Relaxed surfaces of Y2C2Te (C2/c)

Miller indices refer to the conventional cell with roughly a = 14.2 Å, b = 4.2 Å, c = 7.1 Å, beta = 101.7°. A slab's termination, or an adsorbate's site, needn't be the most stable one. Unless it was free, the lattice is the bulk crystal's, which may come from another functional.

A (101) slab (16 C, 8 Te and 16 Y atoms), relaxed in r2SCAN:
40
Lattice="4.1433 0 0 0 17.0391 0 0 0 24.3725" pbc="T T F"
Te 1.269 7.138 7.601
Te 0.803 15.657 7.601
Y 2.822 1.09 7.859
C 0.587 2.493 7.902
Y 3.393 9.61 7.859
C 1.484 11.012 7.902
C 1.605 3.31 8.037
C 0.466 11.829 8.037
Y 3.47 4.734 8.23
Y 2.745 13.253 8.23
Y 1.372 3.174 10.57
Y 0.7 11.694 10.57
C 3.678 4.561 10.697
C 2.537 13.081 10.697
Te 3.269 0.682 10.768
Te 2.946 9.201 10.768
C 2.654 5.385 10.855
C 3.561 13.905 10.855
Y 0.831 6.785 10.974
Y 1.241 15.305 10.974
Y 2.902 5.18 13.398
Y 3.312 13.7 13.398
C 0.582 6.58 13.517
C 1.49 15.1 13.517
Te 0.875 2.764 13.605
Te 1.197 11.283 13.605
C 1.606 7.404 13.675
C 0.466 15.923 13.675
Y 2.772 0.272 13.802
Y 3.443 8.791 13.802
Y 1.399 7.232 16.143
Y 0.673 15.751 16.143
C 2.538 0.136 16.336
C 3.677 8.656 16.336
C 3.556 0.953 16.471
Y 1.321 2.356 16.513
C 2.659 9.473 16.471
Y 0.75 10.875 16.513
Te 3.341 4.827 16.772
Te 2.874 13.347 16.772

A (31-1) slab (16 C, 8 Te and 16 Y atoms), relaxed in r2SCAN:
40
Lattice="8.1685 0 0 3.7765 8.3309 0 0 0 25.5089" pbc="T T F"
Te 3.687 6.302 7.798
Te 8.123 6.363 7.954
C 3.636 1.68 8.332
Y 1.993 0.005 8.428
Y 6.119 0.638 8.368
C 8.483 1.685 8.393
Y 1.944 3.746 8.368
C 7.659 2.686 8.501
C 4.448 2.655 8.57
Y 6.017 4.34 8.876
C 1.972 4.094 10.582
Y 8.356 2.408 11.073
Y 3.914 2.603 11.084
Te 6.091 0.136 11.278
C 6.545 3.844 11.283
Y 8.14 5.848 11.316
C 5.463 4.604 11.384
Te 5.894 8.261 11.376
Y 3.654 6.002 11.669
C 10.07 4.238 11.928
C 7.942 6.076 13.581
Y 6.189 4.312 13.84
Te 3.949 2.053 14.133
C 4.38 5.71 14.125
Te 8.144 1.847 14.231
Y 9.872 4.466 14.193
C 3.298 6.47 14.226
Y 5.929 7.711 14.425
Y 9.656 7.906 14.436
C 7.871 6.22 14.926
Y 3.827 5.974 16.633
C 5.395 7.659 16.939
C 10.353 7.628 17.008
C 5.752 0.298 17.116
Y 8.116 1.345 17.141
Y 4.074 1.978 17.08
Y 7.899 6.568 17.141
C 2.43 0.303 17.177
Te 9.889 3.951 17.555
Te 6.157 4.012 17.711
